Relaxed surfaces of TbCrSi (P-62m)

Miller indices refer to the conventional cell with roughly a = 7.0 Å, c = 4.2 Å. A slab's termination, or an adsorbate's site, needn't be the most stable one. Unless it was free, the lattice is the bulk crystal's, which may come from another functional.

A (11-20) slab (12 Cr, 12 Si and 12 Tb atoms, net moment 1.8 μB), relaxed in r2SCAN with the first 13 atoms held:
36
Lattice="4.2232 0 0 0 12.0545 0 0 0 28.4176" pbc="T T F"
Si 2.112 0.043 12.057
Si 0 4.033 12.062
Si 0 8.071 12.095
Tb 2.112 6.057 12.635
Tb 2.112 2.562 13.557
Tb 2.112 9.536 13.565
Cr 0 0.099 13.734
Cr 0 4.669 14.683
Cr 0 7.436 14.785
Si 0 2.059 15.591
Si 2.112 6.085 15.554
Si 0 10.076 15.559
Tb 2.112 0.045 16.132
Cr 0 4.534 7.923
Cr 0 7.443 8.122
Si 2.112 6.023 8.637
Si 0 2.047 8.75
Si 0 10.023 8.688
Tb 2.112 0.007 8.951
Tb 2.112 8.595 10.043
Tb 2.112 3.477 10.053
Cr 0 6.105 10.297
Cr 0 10.695 11.182
Cr 0 1.371 11.258
Tb 2.112 3.53 17.057
Tb 2.112 8.602 17.059
Cr 0 6.128 17.285
Cr 0 10.693 18.206
Cr 0 1.474 18.29
Si 2.112 0.075 18.988
Si 0 4.052 19.097
Si 0 8.156 19.143
Tb 2.112 6.095 19.568
Tb 2.112 2.484 20.494
Tb 2.112 9.728 20.529
Cr 0 0.161 20.583

A (11-21) slab (24 Cr, 24 Si and 24 Tb atoms), relaxed in r2SCAN with the first 36 atoms held:
72
Lattice="10.9657 0 0 -0.033 12.0545 0 0 0 24.8901" pbc="T T F"
Si 0.575 6.001 10.438
Cr 3.271 5.952 10.383
Si 6.042 12.028 10.438
Cr 8.738 11.98 10.383
Tb 6.427 6.015 10.883
Tb 0.927 12.042 10.883
Cr 3.889 1.384 11.114
Cr 9.355 7.412 11.114
Cr 9.428 4.644 11.192
Cr 3.928 10.672 11.192
Tb 7.029 2.538 11.599
Tb 1.539 3.484 11.593
Tb 1.529 8.565 11.599
Tb 7.005 9.511 11.593
Si 9.928 2.006 11.788
Si 4.461 3.995 11.814
Si 4.429 8.033 11.788
Si 9.927 10.023 11.814
Cr 0.018 5.943 13.077
Si 8.288 5.992 13.131
Si 2.789 12.019 13.131
Cr 5.485 11.971 13.077
Tb 3.174 6.006 13.577
Tb 8.64 12.034 13.577
Cr 0.636 1.375 13.807
Cr 6.102 7.403 13.807
Cr 6.175 4.635 13.886
Cr 0.675 10.663 13.886
Tb 3.776 2.529 14.292
Tb 9.251 3.475 14.287
Tb 9.242 8.556 14.292
Tb 3.752 9.503 14.287
Si 6.675 1.997 14.482
Si 1.208 3.986 14.507
Si 1.176 8.025 14.482
Si 6.674 10.014 14.507
Si 3.849 6.013 7.901
Cr 6.44 6.025 7.889
Si 9.315 12.04 7.901
Cr 0.941 12.053 7.889
Tb 9.617 6.016 8.29
Tb 4.118 12.043 8.29
Cr 7.196 1.373 8.483
Cr 1.696 7.4 8.483
Cr 1.81 4.653 8.608
Cr 7.276 10.68 8.608
Tb 10.243 2.521 8.884
Tb 4.769 3.504 8.878
Tb 4.744 8.548 8.884
Tb 10.235 9.531 8.878
Si 2.217 2.042 9.038
Si 7.684 8.07 9.038
Si 7.728 3.984 9.056
Si 2.228 10.012 9.056
Si 5.056 6.012 15.78
Si 10.523 12.039 15.78
Cr 7.774 5.963 15.875
Cr 2.275 11.99 15.875
Cr 8.441 1.385 16.422
Tb 10.912 6.01 16.384
Cr 2.942 7.412 16.422
Tb 5.412 12.037 16.384
Cr 2.948 4.592 16.471
Cr 8.414 10.619 16.471
Tb 0.59 2.477 16.981
Tb 6.099 3.533 16.953
Tb 6.057 8.505 16.981
Tb 0.6 9.56 16.953
Si 3.509 2.1 17.098
Si 9.007 3.895 17.136
Si 8.975 8.127 17.098
Si 3.508 9.922 17.136

A (10-10) slab (6 Cr, 6 Si and 6 Tb atoms, net moment 0.4 μB), relaxed in r2SCAN with the first 7 atoms held:
18
Lattice="4.2232 0 0 0 6.9933 0 0 0 26.7874" pbc="T T F"
Tb 2.112 4.948 11.612
Tb 2.112 1.44 12.558
Si 0 3.472 13.07
Cr 0 6.16 13.717
Cr 0 1.607 15.022
Tb 2.112 4.004 15.087
Si 2.112 6.923 15.071
Cr 0 2.626 7.997
Tb 2.112 0.475 8.944
Si 2.112 3.489 9.086
Cr 0 5.089 9.149
Cr 0 2.519 10.492
Si 0 6.963 11.029
Cr 0 6.025 16.425
Si 0 3.469 17.093
Tb 2.112 1.403 17.686
Tb 2.112 4.94 18.673
Si 0 6.803 18.848

A (20-21) slab (30 Cr, 30 Si and 30 Tb atoms), relaxed in r2SCAN with the first 30 atoms held:
90
Lattice="10.9657 0 0 -4.4929 13.2195 0 0 0 26.9063" pbc="T T F"
Si 8.288 2.734 11.41
Tb 7.005 6.575 11.439
Si 6.042 9.344 11.41
Tb 4.758 13.185 11.439
Cr 6.175 1.188 11.546
Cr 3.928 7.798 11.546
Si 1.208 0.342 11.848
Tb 3.174 2.566 11.822
Si -1.039 6.952 11.848
Tb 0.927 9.176 11.822
Cr 6.102 3.747 12.602
Cr 3.856 10.357 12.602
Si 1.176 4.04 13.471
Tb 9.242 4.603 13.515
Si -1.07 10.65 13.471
Tb 6.996 11.213 13.515
Cr 7.731 1.607 13.796
Cr 5.485 8.216 13.796
Si 5.035 1.629 13.866
Tb 3.752 5.469 13.895
Si 2.789 8.238 13.866
Tb 1.506 12.079 13.895
Cr 2.922 0.083 14.002
Cr 0.675 6.692 14.002
Tb -0.079 1.46 14.278
Si 6.674 5.846 14.304
Tb -2.326 8.07 14.278
Si 4.428 12.456 14.304
Cr 2.849 2.642 15.058
Cr 0.603 9.251 15.058
Cr 1.706 5.893 8.06
Cr -0.541 12.503 8.06
Tb 7.015 0.114 8.609
Si 7.622 6.259 8.64
Tb 4.769 6.723 8.609
Si 5.376 12.869 8.64
Tb 1.461 1.027 8.955
Cr 3.295 3.748 9.037
Tb -0.786 7.637 8.955
Cr 1.049 10.358 9.037
Si 0.622 3.767 9.058
Si -1.624 10.376 9.058
Cr 9.551 2.168 9.224
Cr 7.304 8.778 9.224
Si 4.483 1.462 9.333
Tb 6.409 3.677 9.342
Si 2.237 8.071 9.333
Tb 4.163 10.287 9.342
Cr -1.599 4.834 10.044
Cr -3.845 11.444 10.044
Si 4.447 5.144 11.03
Si 2.2 11.754 11.03
Tb 1.512 5.713 11.083
Tb -0.735 12.323 11.083
Cr 0.009 2.715 11.389
Cr -2.238 9.325 11.389
Si 8.903 2.925 15.956
Tb 6.02 3.502 15.966
Si 6.656 9.535 15.956
Tb 3.774 10.111 15.966
Cr 4.48 0.514 16.259
Si 1.793 0.568 16.331
Tb 0.506 4.373 16.341
Cr 2.234 7.124 16.259
Si -0.453 7.178 16.331
Tb -1.74 10.983 16.341
Cr 8.441 5.563 16.378
Cr 6.194 12.173 16.378
Si 3.41 4.75 16.748
Si 1.164 11.36 16.748
Tb 7.656 0.364 16.798
Tb 5.41 6.974 16.798
Cr -0.397 1.508 17.57
Cr -2.644 8.118 17.57
Si 5.577 1.855 18.386
Tb 2.711 2.408 18.437
Si 3.331 8.465 18.386
Tb 0.464 9.018 18.437
Cr -1.053 5.915 18.614
Cr -3.3 12.524 18.614
Cr 5.192 4.43 18.736
Si 7.324 5.955 18.689
Cr 2.945 11.04 18.736
Si 5.077 12.565 18.689
Tb 8.285 3.244 18.85
Tb 6.038 9.854 18.85
Tb 2.252 5.845 19.144
Tb 0.006 12.455 19.144
Si 0.218 3.721 19.158
Si -2.029 10.331 19.158

A (21-30) slab (18 Cr, 18 Si and 18 Tb atoms, net moment 1.1 μB), relaxed in r2SCAN with the first 24 atoms held:
54
Lattice="4.2232 0 0 0 18.5036 0 0 0 29.7147" pbc="T T F"
Tb 2.112 8.381 12.246
Cr 0 15.619 12.358
Tb 2.112 4.762 12.503
Si 0 2.692 12.647
Cr 0 10.909 12.611
Cr 0 0.005 12.913
Tb 2.112 13.389 13.213
Si 0 6.623 13.4
Si 2.112 10.606 14.135
Tb 2.112 1.782 14.524
Cr 0 9.02 14.636
Tb 2.112 16.667 14.78
Cr 0 4.31 14.889
Si 0 14.597 14.925
Cr 0 11.91 15.191
Tb 2.112 6.79 15.491
Si 0 0.024 15.678
Si 2.112 4.007 16.413
Tb 2.112 13.687 16.802
Cr 0 2.421 16.914
Tb 2.112 10.068 17.058
Si 0 7.998 17.203
Cr 0 16.214 17.167
Cr 0 5.311 17.469
Tb 2.112 3.017 7.742
Cr 0 5.53 8.241
Tb 2.112 7.895 8.693
Si 0 1.383 8.862
Si 2.112 5.206 9.669
Tb 2.112 15.12 10.019
Cr 0 3.683 10.087
Si 0 9.262 10.296
Tb 2.112 11.352 10.309
Cr 0 17.588 10.418
Cr 0 6.607 10.627
Tb 2.112 1.435 10.874
Si 0 13.283 11.075
Si 2.112 17.198 11.933
Tb 2.112 0.189 17.813
Si 0 11.941 17.944
Si 2.112 15.861 18.718
Tb 2.112 7.076 19.106
Cr 0 14.367 19.209
Si 0 1.355 19.369
Cr 0 9.636 19.4
Tb 2.112 3.405 19.509
Cr 0 17.236 19.574
Si 0 5.368 20.095
Tb 2.112 12.082 20.077
Si 2.112 9.3 21.021
Cr 0 7.751 21.222
Si 0 13.332 21.648
Tb 2.112 15.222 21.559
Cr 0 10.66 21.824

A (21-31) slab (36 Cr, 36 Si and 36 Tb atoms), relaxed in r2SCAN with the first 42 atoms held:
108
Lattice="12.7729 0 0 -4.1607 13.8605 0 0 0 27.1634" pbc="T T F"
Si 9.461 1.088 11.41
Tb 0.311 5.138 11.43
Si 0.995 8.019 11.41
Tb 4.617 12.069 11.43
Si 4.964 1.678 11.712
Si 9.27 8.609 11.712
Cr 2.991 3.401 11.828
Cr 7.297 10.332 11.828
Si 0.5 2.258 12.056
Cr 9.915 6.026 12.145
Si 4.806 9.188 12.056
Cr 1.448 12.956 12.145
Cr 5.603 4.243 12.202
Cr -2.864 11.173 12.202
Tb 2.586 0.202 12.587
Tb 6.892 7.133 12.587
Tb 10.665 3.111 13.219
Tb 2.198 10.041 13.219
Tb 7.381 1.649 13.441
Si 8.065 4.53 13.421
Tb -1.085 8.58 13.441
Si -0.402 11.46 13.421
Si 3.567 5.12 13.723
Si 7.873 12.05 13.723
Cr 1.594 6.843 13.839
Cr 5.9 13.773 13.839
Si -0.897 5.699 14.067
Si 3.409 12.629 14.067
Cr -0.1 0.754 14.213
Cr 4.213 2.537 14.156
Cr 4.206 7.684 14.213
Cr 8.519 9.467 14.156
Tb 1.19 3.644 14.598
Tb 5.496 10.574 14.598
Tb 9.268 6.552 15.23
Tb 0.801 13.483 15.23
Si 2.363 1.04 15.432
Si 6.669 7.971 15.432
Tb 5.985 5.09 15.451
Tb -2.482 12.021 15.451
Si 10.638 1.631 15.734
Si 2.171 8.561 15.734
Si 11.993 1.635 7.982
Si 3.526 8.566 7.982
Cr 10.005 3.24 8.122
Cr 1.538 10.17 8.122
Si 7.651 2.271 8.217
Si -0.816 9.202 8.217
Cr 4.232 6.175 8.33
Cr 8.538 13.105 8.33
Cr -0.025 4.069 8.389
Cr 4.281 10.999 8.389
Tb 9.557 0.164 8.544
Tb 1.09 7.094 8.544
Tb 5.051 3.234 9.206
Tb 9.357 10.165 9.206
Si 2.418 4.529 9.331
Si 6.724 11.459 9.331
Tb 1.705 1.696 9.424
Tb 6.011 8.626 9.424
Si 10.728 5.183 9.674
Si 2.261 12.113 9.674
Cr 8.724 6.802 9.948
Cr 0.257 13.732 9.948
Si 6.213 5.775 10.048
Si -2.254 12.705 10.048
Cr 6.995 0.824 10.144
Cr -1.472 7.754 10.144
Cr 11.268 2.553 10.264
Cr 2.801 9.483 10.264
Tb 8.304 3.757 10.571
Tb -0.162 10.688 10.571
Tb 3.561 6.611 11.188
Tb 7.867 13.541 11.188
Cr 8.651 3.332 15.828
Cr 0.184 10.262 15.828
Si 6.167 2.226 16.092
Si -2.3 9.156 16.092
Cr 2.848 5.962 16.182
Cr 7.154 12.892 16.182
Cr 11.28 4.155 16.276
Cr 2.813 11.085 16.276
Tb 8.274 0.141 16.549
Tb -0.193 7.071 16.549
Tb 3.594 3.023 17.298
Tb 7.9 9.954 17.298
Si 0.969 4.483 17.427
Si 5.275 11.413 17.427
Tb 0.288 1.608 17.482
Tb 4.594 8.538 17.482
Si 9.211 5.039 17.686
Si 0.744 11.969 17.686
Cr 7.254 6.789 17.791
Cr -1.213 13.719 17.791
Si 4.803 5.649 18.118
Si -3.664 12.579 18.118
Cr 5.629 0.599 18.195
Cr 9.82 2.475 18.163
Cr 9.935 7.529 18.195
Cr 1.353 9.406 18.163
Tb 6.924 3.497 18.631
Tb -1.543 10.427 18.631
Tb 2.16 6.501 19.124
Tb 6.466 13.431 19.124
Tb -1.167 4.972 19.286
Tb 3.139 11.902 19.286
Si 8.038 0.853 19.397
Si -0.429 7.784 19.397
